Relaxed structures: Pmmn Cu3Al(001) on Fm-3m Pd(111)

4 cells of Cu3Al(001) on 13 of Pd(111), with [2-10] along [3-41]; the film is strained by +3.0% and −2.5% in the plane and +0.3% along its normal. The learned potential PET-MAD placed the film on the substrate, for up to three pairs of terminations. DFT then relaxed up to 6 Å on each side of the interface, with the rest of the substrate held and the rest of the film rigid, and the same atoms of each slab alone.

The interface (24 Al, 72 Cu and 78 Pd atoms), relaxed in r2SCAN+rVV10:
174
Lattice="-2.7557 9.5462 0 -6.8894 -7.1597 0 0 0 38.4" pbc="T T F"
Pd -6.887 -3.978 6.768
Pd -4.131 -3.978 6.768
Pd -8.265 -1.591 6.768
Pd -5.509 -1.591 6.768
Pd -2.753 -1.591 6.768
Pd -6.887 0.795 6.768
Pd -4.131 0.795 6.768
Pd -1.375 0.795 6.768
Pd -8.265 3.182 6.768
Pd -5.509 3.182 6.768
Pd -2.753 3.182 6.768
Pd -4.131 5.568 6.768
Pd -2.753 7.955 6.768
Pd -6.888 -5.572 9.024
Pd -5.511 -3.185 9.024
Pd -6.888 -0.799 9.024
Pd -4.133 -0.799 9.024
Pd -1.377 -0.799 9.024
Pd -8.266 1.588 9.024
Pd -5.511 1.588 9.024
Pd -2.755 1.588 9.024
Pd -6.888 3.975 9.024
Pd -4.133 3.974 9.024
Pd -1.377 3.975 9.024
Pd -5.511 6.361 9.024
Pd -2.755 6.361 9.024
Pd -5.511 -4.773 11.251
Pd -6.889 -2.387 11.251
Pd -4.134 -2.387 11.251
Pd -8.267 0 11.251
Pd -5.512 0 11.251
Pd -2.756 0 11.251
Pd 0 0 11.251
Pd -6.889 2.387 11.251
Pd -4.134 2.387 11.251
Pd -1.378 2.387 11.251
Pd -5.512 4.773 11.251
Pd -2.756 4.773 11.251
Pd -4.134 7.16 11.251
Pd -6.9 -3.952 13.499
Pd -4.162 -3.962 13.485
Pd -8.276 -1.554 13.483
Pd -5.518 -1.57 13.506
Pd -2.771 -1.576 13.488
Pd -6.891 0.833 13.474
Pd -4.136 0.807 13.501
Pd -1.393 0.819 13.484
Pd -8.292 3.196 13.471
Pd -5.513 3.207 13.489
Pd -2.768 3.207 13.5
Pd -4.146 5.582 13.497
Pd -2.776 7.964 13.473
Pd -6.891 -5.545 15.735
Pd -1.388 -0.771 15.718
Pd -6.89 -0.705 15.713
Pd -8.327 1.598 15.705
Pd -5.488 1.63 15.739
Pd -2.772 1.639 15.745
Pd -6.957 3.976 15.693
Pd -1.4 4.085 15.709
Pd -5.556 6.381 15.706
Pd -5.528 -3.168 15.785
Pd -4.136 -0.777 15.779
Pd -4.129 3.985 15.786
Pd -2.807 6.379 15.764
Pd -6.888 -2.225 17.946
Pd -6.939 2.273 17.9
Pd -1.314 2.54 17.852
Pd -5.623 4.714 17.858
Pd -8.348 -0.009 18.018
Pd -2.651 0.087 17.983
Pd -4.279 7.198 18.002
Pd -4.142 -2.396 18.075
Pd -5.475 0.051 18.059
Pd -0.028 0.061 18.074
Pd -5.53 -4.762 18.234
Pd -2.822 4.807 18.216
Pd -4.138 2.409 18.253
Al -7.099 -3.507 19.889
Al -6.665 3.441 19.881
Al -3.069 6.765 19.935
Cu -5.425 -1.568 20.02
Al -3.829 0.305 19.956
Cu -8.361 1.515 20.003
Cu -2.038 1.949 20.042
Cu -4.825 5.09 20.065
Cu -2.909 -2.108 20.48
Cu -7.693 -0.99 20.546
Cu -1.216 -0.376 20.468
Cu -6.388 -5.758 20.583
Cu -4.622 -3.863 20.584
Cu -6.097 0.915 20.568
Cu -2.533 4.369 20.722
Cu -4.342 2.683 20.755
Cu -6.235 -2.469 22.116
Cu -4.502 -0.674 22.113
Cu -7.535 2.38 22.113
Cu -1.037 2.881 22.119
Cu -5.841 4.182 22.129
Cu -2.37 7.735 22.097
Cu -2.775 1.101 22.155
Cu -4.094 5.958 22.158
Cu -5.505 -4.82 22.823
Al -3.781 -3.018 22.841
Cu -2.057 -1.243 22.793
Al -6.885 -0.049 22.843
Al -0.335 0.533 22.834
Cu -5.175 1.729 22.871
Al -3.434 3.531 22.922
Cu -1.702 5.33 22.857
Al -7.062 -3.346 24.323
Cu -5.344 -1.553 24.324
Al -3.619 0.228 24.328
Cu -8.422 1.454 24.321
Cu -1.886 2.016 24.343
Al -6.705 3.247 24.326
Cu -4.986 5.042 24.346
Al -3.251 6.831 24.325
Cu -6.363 -5.715 25.109
Cu -4.644 -3.931 25.108
Cu -2.918 -2.135 25.109
Cu -7.744 -0.948 25.108
Cu -1.199 -0.351 25.108
Cu -6.019 0.848 25.109
Cu -4.299 2.632 25.108
Cu -2.574 4.428 25.109
Cu -6.192 -2.434 26.528
Cu -4.472 -0.65 26.528
Cu -2.747 1.146 26.528
Cu -7.572 2.333 26.528
Cu -1.027 2.93 26.528
Cu -5.847 4.129 26.528
Cu -4.127 5.913 26.528
Cu -2.402 7.709 26.528
Cu -5.503 -4.824 27.292
Al -3.781 -3.033 27.293
Cu -2.059 -1.244 27.292
Al -6.882 -0.05 27.293
Al -0.337 0.547 27.293
Cu -5.159 1.739 27.292
Al -3.437 3.53 27.293
Cu -1.714 5.319 27.292
Al -7.054 -3.333 28.756
Cu -5.332 -1.543 28.78
Al -3.609 0.247 28.756
Cu -8.432 1.44 28.78
Cu -1.888 2.037 28.78
Al -6.709 3.23 28.756
Cu -4.988 5.02 28.78
Al -3.265 6.81 28.756
Cu -6.364 -5.719 29.486
Cu -4.642 -3.931 29.487
Cu -2.919 -2.139 29.486
Cu -7.742 -0.948 29.487
Cu -1.198 -0.351 29.487
Cu -6.019 0.844 29.486
Cu -4.298 2.632 29.487
Cu -2.574 4.424 29.486
Cu -6.191 -2.445 31.025
Cu -4.464 -0.65 31.025
Cu -2.747 1.135 31.025
Cu -7.564 2.333 31.025
Cu -1.019 2.93 31.025
Cu -5.847 4.119 31.025
Cu -4.12 5.913 31.025
Cu -2.402 7.698 31.025
Cu -5.499 -4.83 31.637
Cu -2.054 -1.25 31.637
Cu -5.154 1.733 31.637
Cu -1.71 5.313 31.637
Al -3.778 -3.038 31.689
Al -6.878 -0.055 31.689
Al -0.333 0.541 31.689
Al -3.433 3.525 31.689

The strained slab of Pmmn Cu3Al(001) alone (24 Al and 72 Cu atoms), relaxed in r2SCAN+rVV10:
96
Lattice="-2.7557 9.5462 0 -6.8894 -7.1597 0 0 0 25.6" pbc="T T F"
Al -7.056 -3.338 6.927
Al -3.611 0.241 6.927
Al -6.711 3.225 6.927
Al -3.266 6.804 6.927
Cu -5.333 -1.549 6.974
Cu -8.433 1.434 6.974
Cu -1.888 2.031 6.974
Cu -4.988 5.014 6.974
Cu -6.365 -5.723 7.579
Cu -4.646 -3.937 7.579
Cu -2.921 -2.144 7.579
Cu -7.747 -0.954 7.579
Cu -1.202 -0.357 7.579
Cu -6.021 0.84 7.579
Cu -4.302 2.626 7.579
Cu -2.576 4.419 7.579
Cu -6.195 -2.44 9.114
Cu -4.474 -0.654 9.114
Cu -2.75 1.14 9.114
Cu -7.575 2.329 9.114
Cu -1.03 2.926 9.114
Cu -5.85 4.123 9.114
Cu -4.13 5.909 9.114
Cu -2.405 7.703 9.114
Cu -5.507 -4.828 9.825
Cu -2.062 -1.248 9.825
Cu -5.163 1.735 9.825
Cu -1.718 5.315 9.825
Al -3.785 -3.038 9.85
Al -6.885 -0.055 9.85
Al -0.34 0.541 9.85
Al -3.44 3.525 9.85
Al -7.057 -3.336 11.31
Cu -5.335 -1.546 11.314
Al -3.613 0.244 11.31
Cu -8.435 1.437 11.314
Cu -1.89 2.033 11.314
Al -6.713 3.227 11.31
Cu -4.99 5.017 11.314
Al -3.268 6.807 11.31
Cu -6.367 -5.719 12.09
Cu -4.647 -3.935 12.09
Cu -2.922 -2.14 12.09
Cu -7.748 -0.952 12.09
Cu -1.203 -0.356 12.09
Cu -6.022 0.844 12.09
Cu -4.303 2.628 12.09
Cu -2.578 4.424 12.09
Cu -6.195 -2.439 13.51
Cu -4.476 -0.655 13.51
Cu -2.751 1.141 13.51
Cu -7.576 2.329 13.51
Cu -1.031 2.925 13.51
Cu -5.851 4.125 13.51
Cu -4.131 5.908 13.51
Cu -2.406 7.704 13.51
Cu -5.507 -4.829 14.274
Al -3.785 -3.037 14.275
Cu -2.063 -1.249 14.274
Al -6.885 -0.054 14.275
Al -0.341 0.542 14.275
Cu -5.163 1.734 14.274
Al -3.441 3.526 14.275
Cu -1.718 5.314 14.274
Al -7.058 -3.337 15.738
Al -3.613 0.242 15.738
Al -6.713 3.225 15.738
Al -3.268 6.805 15.738
Cu -5.336 -1.548 15.761
Cu -8.436 1.436 15.761
Cu -1.891 2.032 15.761
Cu -4.991 5.015 15.761
Cu -6.367 -5.723 16.468
Cu -4.646 -3.935 16.468
Cu -2.923 -2.143 16.468
Cu -7.746 -0.952 16.468
Cu -1.201 -0.355 16.468
Cu -6.023 0.84 16.468
Cu -4.301 2.628 16.468
Cu -2.578 4.42 16.468
Cu -6.195 -2.449 18.007
Cu -4.468 -0.654 18.007
Cu -2.751 1.131 18.007
Cu -7.568 2.329 18.007
Cu -1.023 2.925 18.007
Cu -5.851 4.114 18.007
Cu -4.123 5.909 18.007
Cu -2.406 7.694 18.007
Cu -5.502 -4.834 18.619
Cu -2.058 -1.254 18.619
Cu -5.158 1.729 18.619
Cu -1.713 5.309 18.619
Al -3.781 -3.043 18.67
Al -6.882 -0.06 18.67
Al -0.337 0.537 18.67
Al -3.437 3.52 18.67

The interface (24 Al, 72 Cu and 78 Pd atoms), relaxed in r2SCAN+rVV10:
174
Lattice="-2.7557 9.5462 0 -6.8894 -7.1597 0 0 0 38.4" pbc="T T F"
Pd -6.887 -3.978 6.808
Pd -4.131 -3.978 6.808
Pd -8.265 -1.591 6.808
Pd -5.509 -1.591 6.808
Pd -2.753 -1.591 6.808
Pd -6.887 0.795 6.808
Pd -4.131 0.795 6.808
Pd -1.375 0.795 6.808
Pd -8.265 3.182 6.808
Pd -5.509 3.182 6.808
Pd -2.753 3.182 6.808
Pd -4.131 5.568 6.808
Pd -2.753 7.955 6.808
Pd -6.888 -5.572 9.063
Pd -5.511 -3.185 9.063
Pd -6.888 -0.799 9.063
Pd -4.133 -0.799 9.063
Pd -1.377 -0.799 9.063
Pd -8.266 1.588 9.063
Pd -5.511 1.588 9.063
Pd -2.755 1.588 9.063
Pd -6.888 3.975 9.063
Pd -4.133 3.974 9.063
Pd -1.377 3.975 9.063
Pd -5.511 6.361 9.063
Pd -2.755 6.361 9.063
Pd -5.511 -4.773 11.29
Pd -6.889 -2.387 11.29
Pd -4.134 -2.387 11.29
Pd -8.267 0 11.29
Pd -5.512 0 11.29
Pd -2.756 0 11.29
Pd 0 0 11.29
Pd -6.889 2.387 11.29
Pd -4.134 2.387 11.29
Pd -1.378 2.387 11.29
Pd -5.512 4.773 11.29
Pd -2.756 4.773 11.29
Pd -4.134 7.16 11.29
Pd -4.155 -3.959 13.525
Pd -6.897 -3.942 13.529
Pd -5.513 -1.567 13.55
Pd -2.771 -1.577 13.532
Pd -8.274 -1.548 13.527
Pd -6.882 0.83 13.515
Pd -4.129 0.811 13.543
Pd -1.389 0.817 13.519
Pd -8.286 3.2 13.502
Pd -5.508 3.206 13.527
Pd -2.76 3.208 13.542
Pd -4.143 5.58 13.534
Pd -2.776 7.966 13.514
Pd -6.886 -5.535 15.749
Pd -8.317 1.606 15.724
Pd -6.945 3.982 15.726
Pd -5.516 -3.165 15.822
Pd -4.133 -0.777 15.825
Pd -1.382 -0.764 15.757
Pd -6.881 -0.7 15.763
Pd -5.471 1.632 15.782
Pd -2.757 1.643 15.788
Pd -4.116 3.984 15.826
Pd -1.386 4.091 15.751
Pd -5.546 6.384 15.753
Pd -2.803 6.38 15.801
Pd -6.927 2.294 17.902
Pd -1.294 2.545 17.877
Pd -5.606 4.706 17.893
Pd -6.868 -2.23 17.985
Pd -8.35 0.014 18.031
Pd -2.663 0.075 18.007
Pd -4.245 7.194 18.026
Pd -6.896 -7.073 18.093
Pd -4.109 -2.408 18.134
Pd -5.47 0.059 18.104
Pd -5.512 -4.757 18.241
Pd -4.12 2.411 18.326
Pd -2.799 4.819 18.258
Cu -7.088 -3.495 20.034
Cu -8.33 1.517 20.033
Cu -6.628 3.368 20.013
Cu -5.352 -1.535 20.071
Cu -3.77 0.312 20.116
Cu -2.019 2.013 20.073
Cu -4.809 5.114 20.09
Cu -3.106 6.797 20.105
Al -7.678 -1.007 20.236
Al -1.22 -0.361 20.231
Al -4.587 -3.878 20.398
Cu -2.882 -2.09 20.547
Cu -6.372 -5.756 20.582
Cu -6.059 0.895 20.601
Al -4.325 2.712 20.732
Cu -2.502 4.422 20.759
Cu -6.226 -2.436 22.133
Al -4.483 -0.648 22.223
Cu -2.744 1.129 22.204
Al -7.518 2.395 22.177
Al -1.026 2.908 22.212
Cu -5.833 4.211 22.171
Al -4.089 5.977 22.239
Cu -2.348 7.761 22.161
Cu -5.489 -4.788 22.839
Cu -3.778 -2.999 22.845
Cu -2.037 -1.213 22.837
Cu -6.876 -0.031 22.85
Cu -0.317 0.552 22.845
Cu -5.152 1.754 22.913
Cu -3.423 3.559 22.94
Cu -1.682 5.363 22.896
Cu -5.337 -1.539 24.348
Cu -8.406 1.473 24.347
Cu -7.034 -3.314 24.353
Cu -3.594 0.26 24.371
Cu -1.875 2.036 24.37
Cu -6.688 3.283 24.353
Cu -4.979 5.062 24.371
Cu -3.231 6.867 24.36
Cu -6.349 -5.692 25.121
Al -4.625 -3.902 25.136
Cu -2.904 -2.112 25.121
Al -7.726 -0.919 25.136
Al -1.181 -0.323 25.136
Cu -6.004 0.871 25.121
Al -4.281 2.661 25.136
Cu -2.56 4.451 25.121
Cu -6.177 -2.411 26.571
Al -4.454 -0.622 26.557
Cu -2.732 1.168 26.571
Al -7.554 2.361 26.557
Al -1.009 2.958 26.557
Cu -5.832 4.152 26.571
Al -4.109 5.941 26.557
Cu -2.388 7.731 26.571
Cu -5.489 -4.8 27.331
Cu -3.762 -3.006 27.331
Cu -2.044 -1.22 27.331
Cu -6.862 -0.022 27.331
Cu -0.317 0.574 27.331
Cu -5.144 1.763 27.331
Cu -3.418 3.558 27.331
Cu -1.7 5.343 27.331
Cu -7.042 -3.312 28.797
Cu -5.309 -1.511 28.798
Cu -3.597 0.267 28.797
Cu -8.41 1.472 28.798
Cu -1.865 2.069 28.798
Cu -6.697 3.251 28.797
Cu -4.965 5.052 28.798
Cu -3.253 6.83 28.797
Cu -6.347 -5.694 29.501
Al -4.625 -3.904 29.516
Cu -2.903 -2.114 29.501
Al -7.725 -0.92 29.516
Al -1.18 -0.324 29.516
Cu -6.003 0.869 29.501
Al -4.28 2.659 29.516
Cu -2.558 4.449 29.501
Cu -6.175 -2.416 31.056
Cu -2.731 1.164 31.056
Cu -5.831 4.147 31.056
Cu -2.386 7.726 31.056
Al -4.453 -0.625 31.154
Al -7.554 2.358 31.154
Al -1.009 2.955 31.154
Al -4.109 5.938 31.154
Cu -5.481 -4.796 31.664
Cu -3.767 -3.015 31.663
Cu -2.036 -1.216 31.664
Cu -6.867 -0.032 31.663
Cu -0.322 0.564 31.663
Cu -5.137 1.767 31.664
Cu -3.422 3.548 31.663
Cu -1.692 5.347 31.664

The strained slab of Pmmn Cu3Al(001) alone (24 Al and 72 Cu atoms), relaxed in r2SCAN+rVV10:
96
Lattice="-2.7557 9.5462 0 -6.8894 -7.1597 0 0 0 25.6" pbc="T T F"
Cu -7.044 -3.315 6.958
Cu -5.301 -1.507 6.958
Cu -3.599 0.265 6.958
Cu -8.401 1.476 6.958
Cu -1.856 2.073 6.958
Cu -6.699 3.248 6.958
Cu -4.956 5.056 6.958
Cu -3.255 6.828 6.958
Al -4.623 -3.903 7.517
Al -7.723 -0.92 7.517
Al -1.178 -0.323 7.517
Al -4.278 2.66 7.517
Cu -6.345 -5.693 7.564
Cu -2.9 -2.113 7.564
Cu -6.001 0.87 7.564
Cu -2.556 4.45 7.564
Cu -6.172 -2.408 9.121
Al -4.449 -0.619 9.104
Cu -2.727 1.171 9.121
Al -7.55 2.365 9.104
Al -1.005 2.961 9.104
Cu -5.827 4.155 9.121
Al -4.105 5.944 9.104
Cu -2.383 7.734 9.121
Cu -5.483 -4.796 9.845
Cu -3.761 -3.004 9.845
Cu -2.039 -1.216 9.845
Cu -6.861 -0.021 9.845
Cu -0.316 0.576 9.845
Cu -5.139 1.767 9.845
Cu -3.416 3.559 9.845
Cu -1.694 5.347 9.845
Cu -7.032 -3.299 11.299
Cu -5.312 -1.518 11.299
Cu -3.587 0.281 11.299
Cu -8.413 1.465 11.299
Cu -1.868 2.062 11.299
Cu -6.688 3.264 11.299
Cu -4.968 5.045 11.299
Cu -3.243 6.844 11.299
Cu -6.345 -5.689 12.074
Al -4.622 -3.9 12.088
Cu -2.9 -2.109 12.074
Al -7.722 -0.917 12.088
Al -1.177 -0.32 12.088
Cu -6 0.874 12.074
Al -4.277 2.663 12.088
Cu -2.556 4.454 12.074
Cu -6.173 -2.409 13.524
Al -4.45 -0.62 13.51
Cu -2.728 1.171 13.524
Al -7.55 2.364 13.51
Al -1.005 2.96 13.51
Cu -5.828 4.154 13.524
Al -4.105 5.943 13.51
Cu -2.384 7.734 13.524
Cu -5.485 -4.797 14.284
Cu -3.758 -3.003 14.283
Cu -2.04 -1.217 14.284
Cu -6.858 -0.02 14.283
Cu -0.314 0.577 14.283
Cu -5.141 1.766 14.284
Cu -3.414 3.56 14.283
Cu -1.696 5.346 14.284
Cu -7.038 -3.31 15.75
Cu -3.593 0.27 15.75
Cu -6.693 3.253 15.75
Cu -3.249 6.833 15.75
Cu -5.306 -1.509 15.751
Cu -8.406 1.475 15.751
Cu -1.861 2.071 15.751
Cu -4.961 5.054 15.751
Cu -6.344 -5.691 16.454
Al -4.621 -3.901 16.469
Cu -2.899 -2.111 16.454
Al -7.721 -0.918 16.469
Al -1.176 -0.321 16.469
Cu -5.999 0.872 16.454
Al -4.276 2.662 16.469
Cu -2.554 4.452 16.454
Cu -6.171 -2.414 18.009
Cu -2.727 1.166 18.009
Cu -5.827 4.149 18.009
Cu -2.382 7.729 18.009
Al -4.45 -0.622 18.107
Al -7.55 2.361 18.107
Al -1.005 2.957 18.107
Al -4.105 5.941 18.107
Cu -5.477 -4.793 18.617
Cu -3.763 -3.013 18.616
Cu -2.032 -1.214 18.617
Cu -6.863 -0.03 18.616
Cu -0.318 0.567 18.616
Cu -5.133 1.77 18.617
Cu -3.418 3.55 18.616
Cu -1.688 5.349 18.617
